Relaxed point defects in HfSn4O10 (Cmmm)

Each is one defect in a periodic cell, named by the atoms that it adds and removes. Nearby atoms may have rearranged, and its site needn't be the most stable one. Unless it was free, the lattice is the bulk crystal's, which may come from another functional.

O in place of one Hf atom (Hf7O81Sn32, charge -3, atomic moments summing to 0.8 μB), loosely relaxed in r2SCAN:
120
Lattice="-6.7578 0 6.4065 6.7578 0 6.4065 -3.3789 16.8975 0" pbc="T T T"
O -1.287 0 1.601
O -2.039 3.442 1.602
Sn 0.027 3.392 1.602
O -1.291 6.801 1.601
O -2.051 10.085 1.6
O -1.312 13.43 1.598
Sn -3.36 13.503 1.6
O -2.163 16.896 1.599
O -3.363 1.335 3.178
O 0.002 2.099 3.213
Sn -3.361 3.361 3.208
O 0.033 4.736 3.188
O -3.363 5.468 3.186
Sn 0.023 6.768 3.203
O -3.364 8.072 3.206
O 0.015 8.822 3.214
Sn -3.364 10.127 3.2
O 0.007 11.413 3.194
O -3.349 12.16 3.185
Sn 0.011 13.49 3.207
O -3.383 14.799 3.211
Hf -0.087 0 3.288
O 0.016 15.401 3.457
Hf 3.312 0 4.656
O -1.341 0.002 4.815
O 1.253 0.003 4.807
Sn 0.019 3.425 4.807
O -4.695 3.547 4.775
O -2.026 3.558 4.773
O 2.063 3.552 4.836
Sn -3.362 6.743 4.797
Sn 3.396 6.744 4.813
O -5.427 6.79 4.801
O -1.295 6.788 4.803
O 1.331 6.791 4.808
O -4.68 10.109 4.799
O -2.054 10.106 4.805
O 2.078 10.11 4.808
Sn -6.746 10.153 4.796
Sn 0.012 10.154 4.811
O -5.412 13.332 4.767
O -1.325 13.346 4.834
O 1.344 13.342 4.836
Sn -3.368 13.471 4.804
Hf -3.446 0 4.952
O -6.727 15.392 6.131
O -3.354 1.495 6.152
O 3.397 1.336 6.432
O -6.757 2.098 6.397
O 0.008 2.11 6.398
Sn -3.357 3.406 6.403
Sn 3.397 3.362 6.402
O -6.721 4.736 6.423
O 0.007 4.742 6.421
O -3.368 5.483 6.413
O 3.394 5.469 6.424
Sn -6.735 6.768 6.406
Sn 0.018 6.772 6.408
O -3.365 8.073 6.394
O 3.394 8.073 6.404
O -6.743 8.822 6.394
O 0.014 8.826 6.403
Sn -3.37 10.126 6.405
Sn 3.393 10.127 6.407
O -6.751 11.411 6.413
O 0.008 11.43 6.422
O -3.377 12.155 6.42
O 3.406 12.16 6.42
Sn -6.744 13.484 6.398
Sn 0.008 13.538 6.4
O -3.377 14.787 6.394
O 3.375 14.797 6.396
O 0.013 15.563 6.431
Hf -0.105 0 6.465
O -4.166 0.004 8.013
O 1.313 0 8.007
Hf 3.358 0.001 8.007
Sn 0.004 3.397 8.008
O 2.074 3.44 8.008
O -4.683 3.466 8.009
O -2.043 3.503 8.008
O -5.424 6.813 8.008
Sn -3.362 6.775 8.007
O -1.299 6.812 8.008
O 1.329 6.805 8.008
Sn 3.397 6.76 8.008
Sn -6.745 10.12 8.008
O -4.683 10.083 8.007
O -2.058 10.088 8.006
Sn 0.011 10.138 8.007
O 2.08 10.1 8.007
O -5.431 13.397 8.007
Sn -3.384 13.501 8.006
O -1.314 13.461 8.006
O 1.331 13.454 8.006
O -4.646 16.896 8.008
Hf -0.103 0 9.55
O 0.007 2.11 9.62
Sn -3.356 3.413 9.615
O 0.009 4.742 9.595
O -3.368 5.486 9.602
Sn 0.018 6.771 9.608
O -3.365 8.073 9.621
O 0.014 8.826 9.611
Sn -3.37 10.126 9.609
O 0.006 11.429 9.591
O -3.378 12.155 9.593
Sn 0.008 13.537 9.613
O -3.375 14.786 9.618
O 0.013 15.562 9.583
O -3.337 1.506 9.886
O 1.253 0.001 11.209
Sn 0.019 3.425 11.21
O -2.025 3.57 11.246
O -1.295 6.789 11.213
O -2.054 10.105 11.209
O -1.325 13.343 11.179
Sn -3.368 13.471 11.208
O -4.72 16.888 11.198
Hf -0.09 -0.001 12.727

O in place of one Hf atom (Hf7O81Sn32, charge +1, atomic moments summing to 0.8 μB), loosely relaxed in r2SCAN:
120
Lattice="-6.7578 0 6.4065 6.7578 0 6.4065 -3.3789 16.8975 0" pbc="T T T"
O -1.217 0.011 1.595
O -2.023 3.397 1.606
Sn 0.038 3.386 1.608
O -1.283 6.764 1.601
O -2.062 10.139 1.591
Sn -3.392 13.488 1.593
O -1.321 13.463 1.585
O -1.878 16.651 1.778
O -0.331 15.655 3.089
O -3.34 1.333 3.184
O 0.034 2.044 3.202
Sn -3.344 3.396 3.203
O 0.037 4.695 3.207
O -3.344 5.458 3.196
Sn 0.029 6.75 3.206
O -3.356 8.076 3.204
O 0.001 8.803 3.214
Sn -3.376 10.129 3.195
O 0.015 11.39 3.188
O -3.356 12.188 3.192
Sn -0.025 13.395 3.167
O -3.411 14.814 3.2
Hf -3.531 16.88 3.341
O 1.285 13.616 4.739
O 1.266 0.018 4.813
Hf 3.287 0.143 4.843
O -4.667 3.438 4.79
O -2.026 3.423 4.795
Sn 0.026 3.399 4.812
O 2.09 3.438 4.826
O -5.417 6.769 4.8
Sn -3.351 6.757 4.802
O -1.285 6.762 4.808
O 1.341 6.78 4.808
Sn 3.408 6.789 4.809
Sn -6.754 10.114 4.782
O -4.69 10.136 4.795
O -2.062 10.149 4.799
Sn 0.002 10.111 4.811
O 2.068 10.134 4.796
O -5.434 13.429 4.791
Sn -3.382 13.485 4.8
O -1.308 13.549 4.763
Hf -3.466 0.113 4.863
O -4.753 16.874 4.869
O -6.981 15.385 6.134
O -3.415 1.411 6.282
O 3.403 1.349 6.439
O -6.71 2.049 6.417
O 0.02 2.086 6.412
Sn -3.35 3.392 6.419
Sn 3.417 3.418 6.421
O -6.715 4.698 6.418
O 0.036 4.716 6.408
O -3.355 5.455 6.41
O 3.406 5.473 6.409
Sn -6.726 6.752 6.403
Sn 0.029 6.775 6.409
O -3.356 8.075 6.397
O 3.401 8.086 6.41
O -6.751 8.802 6.384
O 0.008 8.839 6.418
Sn -3.38 10.131 6.398
Sn 3.378 10.139 6.396
O -6.752 11.383 6.412
O 0.01 11.476 6.375
O -3.385 12.192 6.41
O 3.355 12.207 6.376
Sn -6.736 13.389 6.396
Sn -0.005 13.542 6.385
O -3.372 14.813 6.389
O 3.384 14.832 6.41
O 0.012 15.602 6.4
Hf -0.083 0.006 6.493
O 1.337 0.01 8.013
O -4.668 3.428 8.025
O -2.028 3.432 8.015
Sn 0.033 3.411 8.013
O 2.097 3.409 8.012
O -5.418 6.778 8.01
Sn -3.353 6.778 8.002
O -1.288 6.77 8.006
O 1.341 6.778 8.007
Sn 3.408 6.774 8.01
Sn -6.757 10.057 8.002
O -4.693 10.121 8.001
O -2.064 10.16 7.998
Sn 0.001 10.172 7.998
O 2.069 10.162 8
Sn -3.37 13.515 8.001
O -1.308 13.523 7.994
O 1.315 13.513 7.981
O -5.46 13.557 8.01
O -4.675 16.849 8.016
Hf 0.005 16.862 8.039
O -7.349 16.318 8.309
Hf -0.073 0.017 9.535
O 0.012 2.092 9.62
Sn -3.336 3.445 9.613
O 0.03 4.72 9.61
O -3.356 5.483 9.615
Sn 0.028 6.775 9.606
O -3.352 8.085 9.605
O 0.008 8.836 9.586
Sn -3.376 10.138 9.6
O -0.01 11.463 9.608
O -3.402 12.201 9.601
Sn 0.014 13.533 9.596
O -3.357 14.825 9.604
O 0.045 15.58 9.597
O -3.382 1.466 9.812
O 1.259 0.008 11.195
Sn 0.041 3.413 11.215
O -2.018 3.458 11.241
O -1.285 6.767 11.209
O -2.062 10.154 11.204
Sn -3.389 13.517 11.192
O -1.312 13.513 11.206
O -4.753 16.854 11.188
Hf -3.482 16.891 12.686

O in place of one Sn atom (Hf8O81Sn31, charge -2), loosely relaxed in r2SCAN:
120
Lattice="-6.7578 0 6.4065 6.7578 0 6.4065 -3.3789 16.8975 0" pbc="T T T"
Hf -0.018 0.088 0.017
O -2.106 3.406 1.634
O -1.278 6.78 1.598
O -2.062 10.149 1.583
Sn -3.396 13.512 1.596
O -1.328 13.466 1.601
O -2.083 16.846 1.623
O -4.721 16.861 1.614
O 0.56 4.002 1.949
Sn 0.056 6.816 3.149
Hf -0.031 0.033 3.216
O -3.403 1.283 3.239
Sn -3.34 3.372 3.173
O 0.376 4.686 3.201
O -3.398 5.473 3.191
O -3.323 8.087 3.169
O 0.005 8.855 3.187
Sn -3.38 10.132 3.181
O -0.001 11.449 3.192
O -3.394 12.172 3.195
Sn -0.019 13.515 3.202
O -3.398 14.776 3.214
O -0.026 15.557 3.201
O 0.009 1.923 3.462
O -1.275 6.702 4.736
O -5.409 6.909 4.739
Sn 0.015 3.299 4.831
O -4.662 3.406 4.755
O -2.05 3.442 4.814
Sn -3.364 6.765 4.771
O 1.332 6.793 4.779
Sn 3.408 6.781 4.793
Sn -6.758 10.111 4.784
O -4.691 10.115 4.786
O -2.063 10.136 4.785
Sn 0 10.146 4.793
O 2.062 10.125 4.791
O -5.462 13.482 4.811
Sn -3.396 13.494 4.801
O -1.328 13.473 4.809
O 1.294 13.48 4.802
Hf -6.791 16.867 4.814
Hf -0.027 16.877 4.828
O 2.087 3.392 4.899
O -4.735 16.786 4.858
O -2.079 16.772 4.854
O -6.689 1.97 6.201
O -6.735 4.842 6.156
O -3.447 1.336 6.42
O 3.352 1.285 6.41
Sn -3.425 3.399 6.369
O -0.034 4.686 6.389
O -3.385 5.463 6.385
O 3.392 5.481 6.382
Sn 0.016 6.742 6.372
Sn -6.744 6.76 6.356
O -3.319 8.069 6.379
O 3.386 8.087 6.402
O -6.756 8.835 6.401
O -0.011 8.82 6.378
Sn -3.379 10.121 6.386
Sn 3.381 10.136 6.39
O -6.763 11.443 6.379
O -0.003 11.442 6.396
O -3.39 12.167 6.397
O 3.367 12.178 6.399
Sn -6.778 13.511 6.406
Sn -0.014 13.512 6.409
O -3.4 14.772 6.427
O 3.361 14.796 6.407
O -0.016 15.547 6.432
O -6.787 15.559 6.439
Hf -3.402 16.859 6.421
O -0.06 2.034 6.47
Sn 3.44 3.382 6.479
Hf -3.421 0.002 8.026
Hf 3.371 0.006 8.023
O -2.169 3.374 8.009
Sn -0.039 3.386 8.023
O 2.004 3.384 8.018
Sn 3.41 6.748 7.99
O -5.408 6.838 7.97
Sn -3.358 6.753 7.993
O -1.3 6.78 7.97
O 1.327 6.775 7.972
O -4.693 10.136 7.987
O -2.069 10.138 7.991
Sn -0.001 10.132 7.989
O 2.063 10.129 7.987
Sn -6.758 10.152 7.985
O -5.463 13.465 8.006
Sn -3.397 13.474 8.013
O -1.331 13.464 8.009
O 1.296 13.465 8.008
O -4.727 16.86 8.023
O -2.087 16.854 8.027
O -4.743 3.59 8.152
Hf -0.028 0.006 9.631
O -3.428 1.316 9.631
O -0.057 2.069 9.602
O -0.064 4.714 9.58
O -3.337 5.468 9.618
Sn 0.016 6.756 9.58
O -3.4 8.083 9.581
O 0.004 8.833 9.567
Sn -3.384 10.13 9.592
O -0.003 11.437 9.601
O -3.392 12.175 9.619
Sn -0.013 13.504 9.609
O -3.409 14.79 9.595
O -0.01 15.546 9.611
Sn -3.376 3.383 9.706
O -2.071 3.366 11.235
O -1.312 6.919 11.15
O -2.068 10.126 11.19
Sn -3.395 13.52 11.217
O -1.328 13.485 11.208
O -4.729 16.811 11.203
O -2.079 16.775 11.19
Sn 0.004 3.401 11.261

O in place of one Sn atom (Hf8O81Sn31, charge -4), loosely relaxed in r2SCAN:
120
Lattice="-6.7578 0 6.4065 6.7578 0 6.4065 -3.3789 16.8975 0" pbc="T T T"
O -1.974 10.833 1.147
O -1.316 0.025 1.599
O 1.307 0.05 1.595
O -2.056 3.336 1.606
Sn 0.006 3.405 1.607
O -1.3 6.637 1.629
Sn -3.354 13.427 1.568
O -1.319 13.61 1.571
O -1.844 9.703 2.073
O -3.377 1.316 3.212
O 0.001 2.072 3.21
Sn -3.371 3.365 3.207
O 0.016 4.688 3.212
O -3.369 5.386 3.203
Sn 0.03 6.78 3.225
O -3.4 12.193 3.212
Sn -0.013 13.474 3.194
O -3.341 14.835 3.157
O -0.039 15.589 3.189
Hf -3.377 16.875 3.196
O -3.426 7.977 3.268
Sn -3.38 10.09 3.279
O 0.117 8.676 3.414
O 0.029 11.564 3.361
Sn -0.016 10.132 4.692
O -5.415 13.745 4.743
O -1.317 0.004 4.792
O 1.306 0.019 4.803
O -2.058 3.346 4.813
O 2.071 3.348 4.814
O -4.689 3.351 4.81
Sn 0.006 3.406 4.811
O -5.425 6.625 4.808
O -1.31 6.599 4.849
Sn -3.367 6.691 4.833
Sn 3.403 6.731 4.82
O -4.677 10.048 4.818
O 2.081 10.107 4.791
Sn -3.382 13.515 4.787
O -1.337 13.643 4.831
O 1.311 13.737 4.804
Hf -6.763 16.857 4.793
Hf -0.005 16.856 4.803
O 1.363 6.586 4.859
Sn -6.769 10.133 4.918
O -2.086 10.127 4.917
O -6.501 11.6 6.17
O -6.861 8.74 6.288
Sn 3.375 10.142 6.332
O 3.205 12.274 6.306
O -3.377 1.305 6.393
O 3.386 1.319 6.387
O -6.759 2.09 6.402
O -0.003 2.075 6.405
Sn -3.374 3.356 6.413
Sn 3.389 3.377 6.411
O -6.751 4.707 6.421
O 0.012 4.686 6.427
O -3.374 5.383 6.442
O 3.408 5.415 6.439
Sn -6.752 6.821 6.42
Sn 0.023 6.786 6.411
O -3.347 7.998 6.412
O 3.42 8.05 6.412
O 0.05 8.819 6.413
O 0.07 11.446 6.401
O -3.378 12.227 6.378
Sn -6.741 13.483 6.385
Sn 0.013 13.477 6.389
O -3.376 14.859 6.412
O 3.411 14.872 6.413
O -6.777 15.589 6.403
O -0.022 15.596 6.427
Hf -3.387 16.894 6.398
Sn -3.418 10.11 6.464
O -1.319 0.033 8.004
Hf 3.373 0.001 8
O 1.302 0.054 8
O -4.69 3.329 8.013
O -2.058 3.333 8.015
O 2.07 3.333 8.009
Sn 0.006 3.398 8.011
O -5.424 6.649 8.014
O -1.295 6.707 8.019
O 1.342 6.712 8.015
Sn -3.377 6.752 8.026
Sn 3.418 6.771 8.033
O -4.625 10.092 8.009
O -1.987 10.144 8.011
Sn 0.046 10.13 8.008
O 2.126 10.089 8.013
Sn -3.396 13.481 7.985
O -1.313 13.538 7.994
O 1.326 13.582 8.002
O -5.442 13.662 8.004
Hf -6.764 16.878 8.004
Hf -0.004 0.021 9.604
O -3.373 1.308 9.616
O -0.002 2.092 9.623
Sn -3.376 3.365 9.614
O 0.022 4.698 9.597
O -3.374 5.396 9.608
Sn 0.026 6.79 9.625
O -3.336 8.014 9.635
O 0.035 8.822 9.619
Sn -3.416 10.124 9.554
O 0.076 11.448 9.602
O -3.392 12.244 9.602
Sn 0.006 13.479 9.604
O -3.365 14.877 9.563
O -0.033 15.597 9.577
O -2.086 10.172 11.111
O -1.317 0.008 11.205
O 1.307 0.03 11.203
O -2.058 3.362 11.213
Sn 0.005 3.439 11.22
O -1.312 6.607 11.188
Sn -3.397 13.565 11.174
O -1.332 13.625 11.172
Hf -0.002 0.003 12.81

O in place of one Sn atom (Hf8O81Sn31, charge -1, atomic moments summing to 0.9 μB), loosely relaxed in r2SCAN:
120
Lattice="-6.7578 0 6.4065 6.7578 0 6.4065 -3.3789 16.8975 0" pbc="T T T"
Hf -0.02 0.086 0.017
O -2.092 3.421 1.624
O -1.281 6.776 1.596
O -2.065 10.14 1.585
Sn -3.397 13.515 1.596
O -1.328 13.477 1.601
O -4.72 16.87 1.614
O -2.082 16.859 1.621
O 0.541 3.871 1.903
O 0.359 4.646 3.089
Hf -0.03 0.034 3.212
O -3.401 1.296 3.234
Sn -3.335 3.376 3.155
O -3.403 5.471 3.19
Sn 0.041 6.844 3.15
O -3.337 8.08 3.177
O 0.001 8.866 3.19
Sn -3.384 10.133 3.183
O -0.002 11.457 3.197
O -3.399 12.175 3.193
Sn -0.02 13.521 3.203
O -3.394 14.789 3.214
O -0.028 15.571 3.201
O 0.035 1.959 3.415
O -1.277 6.679 4.732
Sn 0.031 3.28 4.843
O -4.65 3.419 4.755
O -2.024 3.451 4.782
O 1.319 6.739 4.762
Sn -3.366 6.758 4.773
Sn 3.4 6.768 4.795
O -5.421 6.855 4.762
Sn -6.761 10.131 4.784
O -4.695 10.109 4.789
O -2.067 10.132 4.788
O 2.059 10.115 4.791
Sn -0.003 10.157 4.8
O -5.464 13.491 4.807
Sn -3.398 13.491 4.799
O -1.33 13.481 4.808
O 1.292 13.491 4.803
O -4.73 16.821 4.847
O -2.083 16.805 4.849
Hf -6.792 16.871 4.804
Hf -0.028 16.882 4.828
O 2.092 3.413 4.885
O -6.678 1.987 6.239
Sn -3.369 3.392 6.333
O -6.664 4.821 6.264
O -3.435 1.348 6.416
O 3.356 1.3 6.406
O -0.038 4.677 6.388
O -3.39 5.449 6.393
O 3.382 5.478 6.388
Sn 0.013 6.737 6.372
Sn -6.739 6.799 6.374
O -3.325 8.058 6.379
O 3.382 8.079 6.396
O -6.76 8.848 6.402
O -0.013 8.809 6.374
Sn -3.381 10.121 6.387
Sn 3.376 10.136 6.391
O -0.004 11.441 6.404
O -6.763 11.451 6.382
O -3.394 12.168 6.398
O 3.362 12.18 6.401
Sn -6.779 13.518 6.405
Sn -0.016 13.514 6.41
O -3.404 14.777 6.422
O 3.364 14.804 6.405
O -6.783 15.572 6.433
O -0.021 15.559 6.426
Hf -3.404 16.852 6.423
O -0.069 2.038 6.477
Sn 3.437 3.385 6.484
Hf -3.418 0.006 8.021
Hf 3.368 0.011 8.019
O -2.181 3.392 8.011
Sn -0.033 3.386 8.035
O 2.004 3.387 8.017
O -5.411 6.83 7.982
Sn -3.354 6.756 7.995
O -1.299 6.755 7.976
O 1.319 6.763 7.977
Sn 3.398 6.752 7.992
O -4.695 10.122 7.99
O -2.071 10.121 7.992
Sn -0.003 10.123 7.991
O 2.059 10.112 7.99
Sn -6.761 10.172 7.99
O -5.465 13.478 8.006
Sn -3.399 13.472 8.012
O -1.333 13.474 8.008
O 1.295 13.48 8.007
O -4.727 16.868 8.022
O -2.088 16.866 8.024
O -4.794 3.572 8.127
O -3.425 1.338 9.625
O -0.063 2.07 9.609
O -0.054 4.706 9.618
O -3.352 5.455 9.609
Sn 0.015 6.755 9.586
O -3.382 8.071 9.592
O -0.007 8.823 9.583
Sn -3.384 10.129 9.597
O -0.004 11.437 9.595
O -3.395 12.175 9.618
Sn -0.015 13.507 9.606
O -3.41 14.793 9.596
O -0.012 15.556 9.609
Hf -3.406 16.892 9.629
Sn -3.35 3.387 9.715
O -1.303 6.833 11.18
O -2.069 10.122 11.195
Sn -3.397 13.516 11.218
O -1.328 13.49 11.206
O -4.728 16.834 11.203
O -2.081 16.797 11.191
O -2.048 3.406 11.255
Sn 0.023 3.375 11.269

O in place of one Sn atom (Hf8O81Sn31, charge -3, atomic moments summing to 0.9 μB), loosely relaxed in r2SCAN:
120
Lattice="-6.7578 0 6.4065 6.7578 0 6.4065 -3.3789 16.8975 0" pbc="T T T"
O -1.853 10.665 1.167
O -1.308 0.03 1.601
O 1.314 0.031 1.598
O -2.054 3.343 1.603
Sn 0.009 3.41 1.603
O -1.311 6.649 1.62
Sn -3.362 13.478 1.585
O -1.324 13.616 1.585
O -1.849 9.585 2.046
O -3.373 1.321 3.215
O 0.007 2.078 3.209
Sn -3.369 3.373 3.205
O 0.015 4.695 3.208
O -3.367 5.407 3.198
Sn 0.02 6.783 3.212
O -3.36 12.183 3.204
Sn -0.007 13.475 3.201
O -3.368 14.834 3.182
O -0.013 15.586 3.194
Hf -3.373 16.895 3.198
O -3.436 8.015 3.253
Sn -3.406 10.11 3.319
O -0.058 11.546 3.337
O 0.026 8.72 3.352
Sn -0.023 10.147 4.706
O -1.309 0.008 4.797
O 1.312 0.013 4.805
O -4.685 3.365 4.807
O -2.055 3.361 4.808
Sn 0.009 3.415 4.809
O 2.073 3.363 4.81
O -5.423 6.632 4.796
O -1.312 6.64 4.836
O 1.349 6.646 4.839
Sn -3.37 6.702 4.826
Sn 3.4 6.73 4.807
O -4.699 10.108 4.846
O 2.059 10.116 4.768
Sn -3.373 13.513 4.802
O -1.33 13.643 4.837
O -5.421 13.656 4.767
O 1.322 13.668 4.818
Hf -6.756 16.862 4.798
Hf 0.002 16.857 4.804
Sn -6.781 10.125 4.907
O -2.099 10.119 4.904
O -6.708 11.561 6.248
O -6.852 8.732 6.278
Sn 3.358 10.133 6.292
Hf -6.755 0.011 6.404
Hf -0.002 0.001 6.404
O -3.373 1.308 6.394
O 3.389 1.321 6.388
O -6.752 2.089 6.398
O 0.003 2.08 6.4
Sn -3.37 3.36 6.411
Sn 3.391 3.379 6.407
O -6.752 4.705 6.416
O 0.014 4.696 6.423
O -3.366 5.394 6.435
O 3.392 5.426 6.427
Sn -6.753 6.805 6.41
Sn 0.016 6.787 6.407
O -3.352 8.007 6.405
O 3.416 8.063 6.405
O 0.069 8.832 6.408
O 0.074 11.451 6.408
O -3.374 12.222 6.39
O 3.306 12.227 6.357
Sn -6.753 13.492 6.396
Sn 0.007 13.493 6.4
O -3.381 14.854 6.416
O 3.388 14.855 6.41
O -6.759 15.588 6.404
O -0.003 15.592 6.433
Sn -3.415 10.112 6.474
O -1.312 0.033 8.006
O 1.311 0.047 8.003
Hf 3.38 0.013 8.004
O -4.687 3.334 8.01
O -2.054 3.337 8.012
O 2.076 3.342 8.007
Sn 0.01 3.396 8.008
O -5.432 6.663 8.011
O -1.296 6.732 8.013
O 1.339 6.73 8.006
Sn -3.381 6.754 8.018
Sn 3.408 6.769 8.023
O -4.633 10.102 8.007
O -1.98 10.135 8.009
Sn 0.056 10.137 8.009
O 2.188 10.122 8.008
Sn -3.397 13.49 7.998
O -1.313 13.529 8.002
O -5.445 13.628 8.005
O 1.327 13.551 8.008
Hf -6.757 16.876 8.008
Sn -3.419 10.123 9.543
Hf 0.002 0.014 9.606
O -3.373 1.309 9.62
O 0.006 2.09 9.621
Sn -3.372 3.366 9.611
O 0.022 4.7 9.59
O -3.377 5.403 9.601
Sn 0.023 6.786 9.617
O -3.346 8.02 9.627
O 0.069 8.828 9.608
O 0.08 11.446 9.609
O -3.384 12.231 9.609
Sn 0.002 13.49 9.606
O -3.372 14.864 9.58
O -0.007 15.592 9.58
O -2.1 10.158 11.11
O -1.31 0.011 11.209
O 1.313 0.019 11.207
O -2.055 3.372 11.211
Sn 0.009 3.437 11.213
O -1.314 6.621 11.178
Sn -3.385 13.538 11.189
O -1.329 13.63 11.176

O in place of one Sn atom (Hf8O81Sn31, charge +1, atomic moments summing to 0.8 μB), loosely relaxed in r2SCAN:
120
Lattice="-6.7578 0 6.4065 6.7578 0 6.4065 -3.3789 16.8975 0" pbc="T T T"
O 1.292 -0.001 1.61
O -2.046 3.506 1.584
O -1.283 6.699 1.594
O -2.074 10.126 1.591
Sn -3.399 13.498 1.591
O -1.331 13.506 1.599
O -4.715 16.859 1.602
O 0.566 3.769 2.014
O 0.363 4.625 3.138
O -3.367 1.321 3.194
Sn -3.356 3.364 3.176
O -3.383 5.433 3.179
Sn 0.042 6.855 3.162
O -3.356 8.051 3.192
O -0.019 8.869 3.185
Sn -3.393 10.125 3.19
O -0.005 11.468 3.207
O -3.405 12.173 3.188
Sn -0.021 13.529 3.202
O -3.393 14.792 3.212
O -0.034 15.593 3.201
Hf -3.401 16.868 3.194
O -0.043 1.996 3.344
O -1.273 6.654 4.736
Sn 0.023 3.299 4.844
O -4.67 3.376 4.77
O -2.032 3.444 4.77
O 2.085 3.37 4.848
O -5.432 6.737 4.797
Sn -3.353 6.738 4.782
O 1.319 6.723 4.771
Sn 3.398 6.765 4.802
O -4.704 10.102 4.793
O -2.077 10.122 4.791
O 2.052 10.104 4.795
Sn -6.771 10.163 4.783
Sn -0.012 10.161 4.804
O -5.464 13.506 4.801
Sn -3.399 13.467 4.799
O -1.334 13.493 4.804
O 1.291 13.511 4.803
Hf -6.783 16.895 4.801
O -4.718 16.885 4.82
O -2.085 16.873 4.822
Hf -0.024 16.891 4.818
O -6.427 4.839 6.211
O -6.735 2.03 6.298
Sn -3.356 3.394 6.338
Hf 6.725 0.028 6.415
O 3.384 1.319 6.426
O -3.431 1.368 6.419
Sn 3.372 3.373 6.445
O -0.014 4.678 6.386
O -3.384 5.432 6.402
O 3.378 5.448 6.404
Sn 0.012 6.748 6.383
Sn -6.758 6.873 6.395
O -3.344 8.04 6.376
O 3.388 8.062 6.403
O -0.017 8.803 6.377
O -6.768 8.88 6.405
Sn -3.388 10.116 6.393
Sn 3.367 10.133 6.395
O -0.008 11.438 6.412
O -6.768 11.47 6.385
O -3.397 12.166 6.403
O 3.353 12.18 6.401
Sn -6.78 13.531 6.401
Sn -0.02 13.506 6.405
O -3.403 14.788 6.405
O 3.371 14.811 6.399
O -6.783 15.6 6.411
O -0.032 15.57 6.404
Hf -3.397 16.845 6.414
O -0.049 2.049 6.456
Hf -3.408 0.009 8.015
O -2.165 3.399 8.003
Sn -0.027 3.391 8.014
O 2.035 3.381 8.02
O -1.303 6.738 7.983
O 1.311 6.741 7.994
O -5.423 6.821 7.986
Sn -3.358 6.759 8.002
Sn 3.379 6.754 7.997
O -4.703 10.113 7.995
O -2.077 10.1 7.997
Sn -0.011 10.114 7.997
O 2.054 10.091 7.995
Sn -6.768 10.205 7.999
O -5.466 13.512 8.004
Sn -3.4 13.473 8.007
O -1.334 13.504 8.005
O 1.293 13.517 8.006
O -4.722 16.882 8.007
O -2.088 16.878 8.016
Hf -0.023 16.87 8.011
O -4.809 3.568 8.177
O -3.399 1.355 9.618
O -0.062 2.065 9.581
O -0.044 4.685 9.612
O -3.346 5.449 9.617
Sn -0.004 6.749 9.597
O -3.379 8.06 9.602
O 0 8.809 9.607
Sn -3.391 10.127 9.6
O -0.009 11.441 9.585
O -3.399 12.176 9.611
Sn -0.02 13.507 9.606
O -3.401 14.8 9.6
O -0.023 15.575 9.626
Hf -3.415 16.866 9.613
Sn -3.309 3.395 9.708
Sn 0.015 3.335 11.21
O -1.302 6.786 11.212
O -2.077 10.119 11.2
Sn -3.399 13.499 11.212
O -1.332 13.505 11.205
O -4.724 16.858 11.202
O -2.086 16.895 11.201
O -2.036 3.434 11.283
